Relaxed structures from a DFT study of GaEt3 adsorbed on hydroxylated rutile SnO2(110), with 4.7 terminal OH and 4.7 bridging OH per nm²

They can include metastable forms and reference structures, such as a clean host or a free molecule. Learned potentials proposed many of the starting structures, and made any amorphous part.

A slab (C6GaH39O108Sn48), relaxed in r2SCAN+rVV10 with the first 90 atoms held:
202
Lattice="11.7086 0 0 4.0184 10.9974 0 0 0 36" pbc="T T F"
H 0.828 0.143 5.003
H 3.453 1.976 5.006
H 6.062 3.806 5
H 8.692 5.643 5.003
H 11.317 7.475 5.007
H 13.927 9.304 5.001
O 2.922 1.295 5.444
O 5.537 3.125 5.444
O 8.164 4.962 5.444
O 10.786 6.794 5.445
O 13.402 8.622 5.445
O 4.319 10.459 5.444
H 6.565 1.755 5.693
H 9.187 3.588 5.692
H 11.807 5.422 5.694
H 2.718 7.256 5.695
H 5.341 9.089 5.694
H 7.963 10.921 5.693
O 7.095 1.01 6.107
O 9.716 2.843 6.107
O 12.337 4.676 6.109
O 3.249 6.51 6.108
O 5.871 8.343 6.108
O 8.492 10.176 6.108
O 9.669 0.12 7.24
O 12.29 1.953 7.241
O 3.202 3.786 7.242
O 5.824 5.619 7.24
O 8.445 7.452 7.241
O 11.066 9.284 7.242
Sn 2.659 1.777 7.392
Sn 5.279 3.61 7.392
Sn 7.901 5.443 7.391
Sn 10.522 7.275 7.392
Sn 13.143 9.109 7.392
Sn 4.056 10.942 7.392
Sn 8.5 1.793 7.465
Sn 11.122 3.626 7.466
Sn 2.034 5.459 7.466
Sn 4.655 7.292 7.465
Sn 7.277 9.125 7.465
Sn 9.898 10.958 7.466
O 4.719 1.633 7.638
O 7.339 3.466 7.635
O 9.961 5.299 7.638
O 12.582 7.132 7.638
O 3.494 8.965 7.635
O 6.116 10.798 7.637
O 7.262 0.776 8.745
O 9.883 2.609 8.745
O 12.504 4.442 8.746
O 3.417 6.274 8.745
O 6.038 8.107 8.745
O 8.659 9.94 8.746
O 11.658 0.071 9.449
O 2.571 1.904 9.449
O 5.192 3.738 9.449
O 7.813 5.571 9.449
O 10.434 7.403 9.45
O 13.056 9.236 9.45
Sn 1.314 0.911 10.747
O 5.114 1.058 10.712
Sn 3.936 2.744 10.747
O 7.735 2.891 10.712
Sn 6.556 4.577 10.747
O 10.356 4.724 10.713
Sn 9.178 6.41 10.747
O 12.977 6.557 10.713
Sn 11.799 8.243 10.747
O 3.89 8.39 10.713
Sn 14.42 10.076 10.748
O 6.511 10.223 10.714
Sn 7.173 0.904 10.802
Sn 9.794 2.737 10.802
Sn 12.415 4.57 10.802
Sn 3.328 6.403 10.802
Sn 5.949 8.236 10.802
Sn 8.57 10.069 10.803
O 9.226 0.759 10.857
O 11.847 2.592 10.857
O 2.76 4.425 10.857
O 5.381 6.258 10.858
O 8.002 8.091 10.858
O 10.623 9.924 10.857
O 2.657 1.782 12.054
O 5.278 3.615 12.054
O 7.899 5.448 12.054
O 10.52 7.28 12.055
O 13.141 9.114 12.055
O 4.054 10.947 12.054
O 7.123 0.977 12.848
O 9.746 2.809 12.85
O 12.366 4.639 12.849
O 3.28 6.474 12.848
O 5.897 8.305 12.848
O 8.521 10.141 12.847
O 9.642 0.165 14.043
O 12.261 1.997 14.05
O 5.798 5.663 14.047
O 8.417 7.495 14.047
O 11.04 9.332 14.046
Sn 11.694 0.018 14.101
Sn 2.607 1.852 14.097
Sn 5.231 3.685 14.102
O 3.179 3.829 14.05
Sn 7.85 5.517 14.101
Sn 10.471 7.351 14.098
Sn 7.24 9.176 14.149
Sn 13.093 9.184 14.101
Sn 5.847 0.015 14.153
O 4.668 1.699 14.191
Sn 8.468 1.845 14.152
O 7.288 3.53 14.196
Sn 11.085 3.679 14.161
O 9.908 5.364 14.186
Sn 13.709 5.511 14.153
O 12.531 7.198 14.191
Sn 4.621 7.344 14.159
O 3.443 9.03 14.189
O 6.063 10.863 14.189
O 8.603 10.02 15.443
O 7.211 0.861 15.457
O 9.818 2.685 15.461
O 12.457 4.514 15.45
O 3.368 6.346 15.453
O 5.988 8.185 15.456
O 11.604 0.143 16.158
O 2.525 1.969 16.153
O 5.157 3.804 16.165
O 7.765 5.63 16.16
O 10.383 7.477 16.15
O 13.007 9.318 16.157
O 10.306 4.788 17.23
O 5.07 1.124 17.269
O 12.932 6.618 17.255
O 3.839 8.449 17.26
O 6.468 10.285 17.276
Sn 1.282 0.958 17.434
Sn 3.899 2.793 17.428
O 7.677 2.937 17.364
Sn 9.15 6.458 17.433
Sn 11.771 8.284 17.43
Sn 14.39 10.121 17.444
Sn 7.128 0.957 17.515
Sn 9.752 2.815 17.52
Sn 6.527 4.63 17.45
Sn 12.364 4.643 17.508
Sn 3.279 6.473 17.511
Sn 5.899 8.307 17.517
Sn 8.521 10.135 17.49
O 11.827 2.63 17.644
O 10.594 9.951 17.623
O 9.199 0.805 17.685
O 2.734 4.465 17.653
O 5.357 6.298 17.66
O 7.979 8.134 17.663
O 2.683 1.753 18.792
O 5.277 3.607 18.804
O 7.932 5.423 18.798
O 10.555 7.236 18.785
O 13.167 9.075 18.791
O 4.097 10.902 18.789
H 3.207 1.018 19.22
H 8.468 4.695 19.233
H 11.089 6.491 19.203
H 13.693 8.336 19.22
H 4.624 10.155 19.212
H 5.764 2.905 19.293
O 9.597 3.401 19.448
O 12.088 5.123 19.448
O 8.33 10.673 19.439
O 6.716 1.202 19.514
O 3.024 6.962 19.457
O 5.622 8.784 19.459
H 5.951 0.611 19.687
H 11.5 4.464 19.85
H 2.521 6.277 19.919
H 5.082 8.108 19.892
H 7.978 9.969 19.998
H 9.339 2.696 20.059
H 9.807 0.801 20.19
H 10.569 9.427 20.528
H 7.32 3.774 21.005
C 9.49 0.719 21.234
H 13.548 10.642 21.442
Ga 7.575 1.248 21.478
H 4.946 2.897 21.488
C 10.679 9.434 21.616
H 11.698 9.098 21.828
C 7.092 3.138 21.87
H 11.503 1.124 22.008
H 10.46 2.542 21.972
H 10.001 8.668 22.01
H 5.347 0.112 22.052
C 10.47 1.462 22.146
C 10.411 10.819 22.206
C 5.618 3.293 22.257
H 5.332 4.338 22.419
H 7.73 3.519 22.675
H 10.223 1.317 23.201
H 5.392 2.745 23.174
H 10.549 10.799 23.293

A slab (C6GaH39O108Sn48), relaxed in r2SCAN+rVV10 with the first 90 atoms held:
202
Lattice="11.7086 0 0 4.0184 10.9974 0 0 0 36" pbc="T T F"
H 0.828 0.143 5.003
H 3.453 1.976 5.006
H 6.062 3.806 5
H 8.692 5.643 5.003
H 11.317 7.475 5.007
H 13.927 9.304 5.001
O 2.922 1.295 5.444
O 5.537 3.125 5.444
O 8.164 4.962 5.444
O 10.786 6.794 5.445
O 13.402 8.622 5.445
O 4.319 10.459 5.444
H 6.565 1.755 5.693
H 9.187 3.588 5.692
H 11.807 5.422 5.694
H 2.718 7.256 5.695
H 5.341 9.089 5.694
H 7.963 10.921 5.693
O 7.095 1.01 6.107
O 9.716 2.843 6.107
O 12.337 4.676 6.109
O 3.249 6.51 6.108
O 5.871 8.343 6.108
O 8.492 10.176 6.108
O 9.669 0.12 7.24
O 12.29 1.953 7.241
O 3.202 3.786 7.242
O 5.824 5.619 7.24
O 8.445 7.452 7.241
O 11.066 9.284 7.242
Sn 2.659 1.777 7.392
Sn 5.279 3.61 7.392
Sn 7.901 5.443 7.391
Sn 10.522 7.275 7.392
Sn 13.143 9.109 7.392
Sn 4.056 10.942 7.392
Sn 8.5 1.793 7.465
Sn 11.122 3.626 7.466
Sn 2.034 5.459 7.466
Sn 4.655 7.292 7.465
Sn 7.277 9.125 7.465
Sn 9.898 10.958 7.466
O 4.719 1.633 7.638
O 7.339 3.466 7.635
O 9.961 5.299 7.638
O 12.582 7.132 7.638
O 3.494 8.965 7.635
O 6.116 10.798 7.637
O 7.262 0.776 8.745
O 9.883 2.609 8.745
O 12.504 4.442 8.746
O 3.417 6.274 8.745
O 6.038 8.107 8.745
O 8.659 9.94 8.746
O 11.658 0.071 9.449
O 2.571 1.904 9.449
O 5.192 3.738 9.449
O 7.813 5.571 9.449
O 10.434 7.403 9.45
O 13.056 9.236 9.45
Sn 1.314 0.911 10.747
O 5.114 1.058 10.712
Sn 3.936 2.744 10.747
O 7.735 2.891 10.712
Sn 6.556 4.577 10.747
O 10.356 4.724 10.713
Sn 9.178 6.41 10.747
O 12.977 6.557 10.713
Sn 11.799 8.243 10.747
O 3.89 8.39 10.713
Sn 14.42 10.076 10.748
O 6.511 10.223 10.714
Sn 7.173 0.904 10.802
Sn 9.794 2.737 10.802
Sn 12.415 4.57 10.802
Sn 3.328 6.403 10.802
Sn 5.949 8.236 10.802
Sn 8.57 10.069 10.803
O 9.226 0.759 10.857
O 11.847 2.592 10.857
O 2.76 4.425 10.857
O 5.381 6.258 10.858
O 8.002 8.091 10.858
O 10.623 9.924 10.857
O 2.657 1.782 12.054
O 5.278 3.615 12.054
O 7.899 5.448 12.054
O 10.52 7.28 12.055
O 13.141 9.114 12.055
O 4.054 10.947 12.054
O 7.124 0.976 12.848
O 12.366 4.638 12.848
O 3.28 6.474 12.848
O 5.898 8.305 12.848
O 8.522 10.141 12.847
O 9.746 2.808 12.85
O 9.642 0.164 14.043
O 12.261 1.997 14.049
O 5.798 5.662 14.047
O 8.417 7.494 14.048
O 11.04 9.332 14.046
Sn 11.694 0.018 14.1
Sn 2.607 1.852 14.097
Sn 5.231 3.685 14.102
O 3.179 3.829 14.051
Sn 7.85 5.516 14.102
Sn 10.471 7.351 14.098
Sn 7.24 9.175 14.149
Sn 13.094 9.183 14.1
Sn 5.848 0.015 14.154
O 4.668 1.699 14.19
Sn 8.468 1.844 14.153
O 7.289 3.53 14.195
Sn 11.085 3.678 14.161
O 9.908 5.364 14.186
Sn 13.709 5.511 14.153
O 12.531 7.198 14.189
Sn 4.622 7.343 14.159
O 3.443 9.029 14.188
O 6.063 10.862 14.188
O 12.457 4.515 15.449
O 8.604 10.018 15.443
O 7.209 0.864 15.459
O 9.817 2.685 15.462
O 3.368 6.345 15.452
O 5.988 8.184 15.455
O 11.604 0.142 16.157
O 2.525 1.967 16.152
O 5.159 3.803 16.165
O 7.764 5.627 16.162
O 10.383 7.477 16.15
O 13.007 9.316 16.155
O 10.306 4.787 17.23
O 5.068 1.122 17.267
O 12.932 6.618 17.254
O 3.84 8.448 17.259
O 6.468 10.283 17.275
Sn 1.282 0.955 17.434
Sn 3.898 2.792 17.426
O 7.68 2.939 17.374
Sn 9.152 6.457 17.432
Sn 11.771 8.285 17.429
Sn 14.391 10.12 17.441
Sn 7.125 0.961 17.52
Sn 9.756 2.811 17.522
Sn 6.526 4.629 17.454
Sn 12.364 4.643 17.506
Sn 3.279 6.473 17.511
Sn 5.899 8.306 17.516
Sn 8.522 10.132 17.489
O 11.832 2.629 17.637
O 10.597 9.954 17.628
O 9.196 0.803 17.684
O 2.733 4.465 17.652
O 5.357 6.297 17.662
O 7.978 8.13 17.658
O 2.684 1.749 18.791
O 5.27 3.603 18.805
O 7.935 5.425 18.8
O 10.557 7.239 18.787
O 13.167 9.076 18.788
O 4.092 10.902 18.789
H 3.209 1.014 19.216
H 8.467 4.703 19.243
H 11.092 6.49 19.198
H 13.694 8.339 19.221
H 4.62 10.156 19.212
H 5.755 2.894 19.288
O 12.083 5.124 19.446
O 8.33 10.653 19.438
O 6.697 1.228 19.517
O 9.628 3.391 19.451
O 3.025 6.965 19.456
O 5.626 8.787 19.459
H 5.958 0.608 19.703
H 11.484 4.468 19.838
H 2.523 6.282 19.922
H 5.089 8.11 19.896
H 7.926 9.963 19.981
H 9.395 2.687 20.073
H 9.617 0.634 20.188
H 7.172 3.865 20.784
C 9.395 0.709 21.258
Ga 7.534 1.403 21.491
H 12.872 9.609 21.512
H 4.415 1.173 21.676
H 10.134 1.405 21.675
H 14.6 9.912 21.696
H 10.169 10.256 21.67
C 7.234 3.357 21.753
C 13.604 10.325 21.893
H 6.248 3.496 22.209
H 9.296 3.958 22.156
C 6.235 0.14 22.317
C 4.859 0.751 22.583
C 8.305 4.035 22.611
H 8.105 5.1 22.766
H 4.144 0.022 22.98
H 13.48 10.362 22.978
H 4.92 1.566 23.307
H 10.688 10.768 23.252
H 8.377 3.576 23.601

A slab (C6GaH39O108Sn48), relaxed in r2SCAN+rVV10 with the first 90 atoms held:
202
Lattice="11.7086 0 0 4.0184 10.9974 0 0 0 36" pbc="T T F"
H 0.828 0.143 5.003
H 3.453 1.976 5.006
H 6.062 3.806 5
H 8.692 5.643 5.003
H 11.317 7.475 5.007
H 13.927 9.304 5.001
O 2.922 1.295 5.444
O 5.537 3.125 5.444
O 8.164 4.962 5.444
O 10.786 6.794 5.445
O 13.402 8.622 5.445
O 4.319 10.459 5.444
H 6.565 1.755 5.693
H 9.187 3.588 5.692
H 11.807 5.422 5.694
H 2.718 7.256 5.695
H 5.341 9.089 5.694
H 7.963 10.921 5.693
O 7.095 1.01 6.107
O 9.716 2.843 6.107
O 12.337 4.676 6.109
O 3.249 6.51 6.108
O 5.871 8.343 6.108
O 8.492 10.176 6.108
O 9.669 0.12 7.24
O 12.29 1.953 7.241
O 3.202 3.786 7.242
O 5.824 5.619 7.24
O 8.445 7.452 7.241
O 11.066 9.284 7.242
Sn 2.659 1.777 7.392
Sn 5.279 3.61 7.392
Sn 7.901 5.443 7.391
Sn 10.522 7.275 7.392
Sn 13.143 9.109 7.392
Sn 4.056 10.942 7.392
Sn 8.5 1.793 7.465
Sn 11.122 3.626 7.466
Sn 2.034 5.459 7.466
Sn 4.655 7.292 7.465
Sn 7.277 9.125 7.465
Sn 9.898 10.958 7.466
O 4.719 1.633 7.638
O 7.339 3.466 7.635
O 9.961 5.299 7.638
O 12.582 7.132 7.638
O 3.494 8.965 7.635
O 6.116 10.798 7.637
O 7.262 0.776 8.745
O 9.883 2.609 8.745
O 12.504 4.442 8.746
O 3.417 6.274 8.745
O 6.038 8.107 8.745
O 8.659 9.94 8.746
O 11.658 0.071 9.449
O 2.571 1.904 9.449
O 5.192 3.738 9.449
O 7.813 5.571 9.449
O 10.434 7.403 9.45
O 13.056 9.236 9.45
Sn 1.314 0.911 10.747
O 5.114 1.058 10.712
Sn 3.936 2.744 10.747
O 7.735 2.891 10.712
Sn 6.556 4.577 10.747
O 10.356 4.724 10.713
Sn 9.178 6.41 10.747
O 12.977 6.557 10.713
Sn 11.799 8.243 10.747
O 3.89 8.39 10.713
Sn 14.42 10.076 10.748
O 6.511 10.223 10.714
Sn 7.173 0.904 10.802
Sn 9.794 2.737 10.802
Sn 12.415 4.57 10.802
Sn 3.328 6.403 10.802
Sn 5.949 8.236 10.802
Sn 8.57 10.069 10.803
O 9.226 0.759 10.857
O 11.847 2.592 10.857
O 2.76 4.425 10.857
O 5.381 6.258 10.858
O 8.002 8.091 10.858
O 10.623 9.924 10.857
O 2.657 1.782 12.054
O 5.278 3.615 12.054
O 7.899 5.448 12.054
O 10.52 7.28 12.055
O 13.141 9.114 12.055
O 4.054 10.947 12.054
O 7.123 0.977 12.848
O 9.746 2.809 12.85
O 12.366 4.639 12.849
O 3.28 6.474 12.849
O 5.897 8.305 12.849
O 8.521 10.141 12.847
O 9.642 0.165 14.043
O 12.261 1.998 14.049
O 5.798 5.663 14.049
O 8.416 7.496 14.048
O 11.039 9.331 14.046
Sn 11.694 0.019 14.099
Sn 2.607 1.852 14.097
Sn 5.23 3.686 14.102
O 3.179 3.829 14.051
Sn 7.85 5.517 14.101
Sn 10.471 7.351 14.098
Sn 13.093 9.184 14.1
Sn 5.847 0.015 14.153
O 4.668 1.7 14.192
Sn 8.468 1.845 14.152
O 7.288 3.531 14.197
Sn 11.085 3.679 14.161
O 9.908 5.364 14.186
Sn 13.709 5.512 14.153
O 12.53 7.198 14.191
Sn 4.621 7.345 14.16
O 3.443 9.03 14.189
Sn 7.24 9.176 14.15
O 6.063 10.863 14.189
O 8.602 10.022 15.444
O 7.212 0.861 15.456
O 9.818 2.686 15.461
O 12.457 4.514 15.451
O 3.368 6.345 15.453
O 5.989 8.185 15.458
O 11.605 0.144 16.155
O 2.525 1.969 16.154
O 5.154 3.807 16.167
O 7.763 5.633 16.162
O 10.381 7.475 16.15
O 13.006 9.317 16.156
O 10.304 4.789 17.233
O 5.073 1.128 17.273
O 12.931 6.618 17.256
O 3.839 8.448 17.256
O 6.469 10.286 17.28
Sn 1.281 0.958 17.434
Sn 3.898 2.794 17.428
O 7.677 2.939 17.357
Sn 9.148 6.459 17.435
Sn 11.769 8.285 17.429
Sn 14.392 10.12 17.439
Sn 7.133 0.956 17.513
Sn 9.75 2.817 17.521
Sn 6.526 4.63 17.45
Sn 12.363 4.644 17.508
Sn 3.278 6.474 17.511
Sn 5.898 8.308 17.52
Sn 8.521 10.137 17.491
O 11.825 2.631 17.647
O 10.594 9.95 17.617
O 9.202 0.806 17.684
O 2.734 4.466 17.657
O 5.356 6.298 17.664
O 7.978 8.136 17.668
O 2.68 1.755 18.792
O 5.281 3.598 18.81
O 7.928 5.423 18.8
O 10.553 7.24 18.787
O 13.166 9.078 18.789
O 4.096 10.898 18.785
H 3.203 1.02 19.22
H 8.461 4.694 19.237
H 11.087 6.496 19.205
H 13.692 8.337 19.215
H 4.624 10.149 19.208
H 5.774 2.892 19.286
O 9.584 3.405 19.449
O 12.087 5.125 19.449
O 8.338 10.693 19.436
O 6.746 1.197 19.518
O 3.018 6.967 19.456
O 5.611 8.788 19.46
H 5.936 0.658 19.659
H 11.494 4.469 19.847
H 2.509 6.285 19.916
H 5.064 8.116 19.892
H 8.027 9.988 20.018
H 9.364 2.694 20.067
H 9.88 0.796 20.181
H 10.655 9.449 20.497
H 7.08 3.698 21.015
C 9.596 0.741 21.236
Ga 7.616 0.605 21.436
H 14.031 9.602 21.365
C 10.854 9.775 21.525
H 9.97 1.657 21.712
H 15.419 10.613 21.776
H 11.616 9.086 21.905
C 14.33 10.532 21.856
C 7.192 3.465 22.078
H 8.829 10.396 22.074
H 5.599 1.997 22.192
H 8.256 3.565 22.312
H 9.124 8.672 22.318
C 6.671 2.068 22.408
C 9.585 9.664 22.373
H 6.668 4.253 22.629
H 14.092 10.419 22.917
H 9.794 9.86 23.427
H 6.771 1.871 23.481

A slab (C6GaH39O108Sn48), relaxed in r2SCAN+rVV10 with the first 90 atoms held:
202
Lattice="11.7086 0 0 4.0184 10.9974 0 0 0 36" pbc="T T F"
H 0.828 0.143 5.003
H 3.453 1.976 5.006
H 6.062 3.806 5
H 8.692 5.643 5.003
H 11.317 7.475 5.007
H 13.927 9.304 5.001
O 2.922 1.295 5.444
O 5.537 3.125 5.444
O 8.164 4.962 5.444
O 10.786 6.794 5.445
O 13.402 8.622 5.445
O 4.319 10.459 5.444
H 6.565 1.755 5.693
H 9.187 3.588 5.692
H 11.807 5.422 5.694
H 2.718 7.256 5.695
H 5.341 9.089 5.694
H 7.963 10.921 5.693
O 7.095 1.01 6.107
O 9.716 2.843 6.107
O 12.337 4.676 6.109
O 3.249 6.51 6.108
O 5.871 8.343 6.108
O 8.492 10.176 6.108
O 9.669 0.12 7.24
O 12.29 1.953 7.241
O 3.202 3.786 7.242
O 5.824 5.619 7.24
O 8.445 7.452 7.241
O 11.066 9.284 7.242
Sn 2.659 1.777 7.392
Sn 5.279 3.61 7.392
Sn 7.901 5.443 7.391
Sn 10.522 7.275 7.392
Sn 13.143 9.109 7.392
Sn 4.056 10.942 7.392
Sn 8.5 1.793 7.465
Sn 11.122 3.626 7.466
Sn 2.034 5.459 7.466
Sn 4.655 7.292 7.465
Sn 7.277 9.125 7.465
Sn 9.898 10.958 7.466
O 4.719 1.633 7.638
O 7.339 3.466 7.635
O 9.961 5.299 7.638
O 12.582 7.132 7.638
O 3.494 8.965 7.635
O 6.116 10.798 7.637
O 7.262 0.776 8.745
O 9.883 2.609 8.745
O 12.504 4.442 8.746
O 3.417 6.274 8.745
O 6.038 8.107 8.745
O 8.659 9.94 8.746
O 11.658 0.071 9.449
O 2.571 1.904 9.449
O 5.192 3.738 9.449
O 7.813 5.571 9.449
O 10.434 7.403 9.45
O 13.056 9.236 9.45
Sn 1.314 0.911 10.747
O 5.114 1.058 10.712
Sn 3.936 2.744 10.747
O 7.735 2.891 10.712
Sn 6.556 4.577 10.747
O 10.356 4.724 10.713
Sn 9.178 6.41 10.747
O 12.977 6.557 10.713
Sn 11.799 8.243 10.747
O 3.89 8.39 10.713
Sn 14.42 10.076 10.748
O 6.511 10.223 10.714
Sn 7.173 0.904 10.802
Sn 9.794 2.737 10.802
Sn 12.415 4.57 10.802
Sn 3.328 6.403 10.802
Sn 5.949 8.236 10.802
Sn 8.57 10.069 10.803
O 9.226 0.759 10.857
O 11.847 2.592 10.857
O 2.76 4.425 10.857
O 5.381 6.258 10.858
O 8.002 8.091 10.858
O 10.623 9.924 10.857
O 2.657 1.782 12.054
O 5.278 3.615 12.054
O 7.899 5.448 12.054
O 10.52 7.28 12.055
O 13.141 9.114 12.055
O 4.054 10.947 12.054
O 7.124 0.977 12.848
O 12.366 4.638 12.848
O 3.28 6.474 12.848
O 5.897 8.305 12.848
O 8.522 10.141 12.847
O 9.746 2.808 12.85
O 9.642 0.164 14.043
O 12.261 1.997 14.049
O 5.798 5.662 14.047
O 8.417 7.495 14.048
O 11.04 9.332 14.046
Sn 11.694 0.018 14.1
Sn 2.607 1.852 14.097
Sn 5.231 3.685 14.102
O 3.179 3.829 14.051
Sn 7.85 5.516 14.102
Sn 10.471 7.351 14.098
Sn 7.24 9.176 14.149
Sn 13.093 9.183 14.1
Sn 5.848 0.015 14.154
O 4.668 1.699 14.19
Sn 8.468 1.844 14.153
O 7.289 3.53 14.195
Sn 11.085 3.679 14.162
O 9.908 5.364 14.186
Sn 13.709 5.511 14.153
O 12.53 7.198 14.19
Sn 4.621 7.344 14.159
O 3.443 9.029 14.188
O 6.063 10.862 14.189
O 12.457 4.515 15.449
O 8.604 10.018 15.443
O 7.209 0.864 15.459
O 9.817 2.686 15.462
O 3.368 6.345 15.453
O 5.988 8.184 15.455
O 11.604 0.143 16.157
O 2.525 1.967 16.152
O 5.159 3.803 16.166
O 7.764 5.628 16.162
O 10.383 7.478 16.15
O 13.007 9.317 16.155
O 10.306 4.787 17.23
O 5.068 1.122 17.268
O 12.932 6.618 17.254
O 3.84 8.448 17.259
O 6.468 10.284 17.275
Sn 1.282 0.956 17.434
Sn 3.898 2.792 17.426
O 7.68 2.94 17.374
Sn 9.151 6.458 17.432
Sn 11.771 8.286 17.429
Sn 14.39 10.12 17.44
Sn 7.125 0.961 17.52
Sn 9.756 2.812 17.522
Sn 6.526 4.629 17.455
Sn 12.364 4.643 17.506
Sn 3.278 6.473 17.511
Sn 5.899 8.306 17.516
Sn 8.522 10.132 17.489
O 11.831 2.63 17.637
O 10.597 9.954 17.627
O 9.196 0.804 17.683
O 2.733 4.465 17.653
O 5.357 6.297 17.662
O 7.978 8.131 17.659
O 2.684 1.749 18.792
O 5.27 3.604 18.805
O 7.935 5.425 18.8
O 10.556 7.24 18.787
O 13.167 9.076 18.788
O 4.092 10.902 18.789
H 3.209 1.014 19.217
H 8.467 4.703 19.242
H 11.091 6.491 19.199
H 13.694 8.34 19.22
H 4.62 10.156 19.212
H 5.756 2.895 19.289
O 12.082 5.124 19.446
O 8.33 10.653 19.438
O 6.699 1.227 19.518
O 9.628 3.392 19.451
O 3.024 6.966 19.456
O 5.625 8.787 19.459
H 5.96 0.608 19.703
H 11.483 4.468 19.838
H 2.523 6.282 19.922
H 5.088 8.111 19.896
H 7.927 9.963 19.982
H 9.395 2.687 20.073
H 9.623 0.632 20.182
H 7.178 3.857 20.794
C 9.404 0.705 21.252
Ga 7.541 1.392 21.49
H 12.892 9.603 21.509
H 4.423 1.153 21.689
H 10.141 1.405 21.666
H 14.619 9.914 21.686
H 10.182 10.242 21.663
C 7.239 3.345 21.761
C 13.622 10.322 21.887
H 6.253 3.482 22.218
H 9.303 3.942 22.166
C 6.248 0.122 22.315
C 4.873 0.728 22.592
C 8.312 4.018 22.622
H 8.112 5.083 22.782
H 13.502 10.359 22.972
H 8.18 10.992 22.988
H 10.708 10.746 23.245
H 4.935 1.54 23.32
H 8.383 3.554 23.609
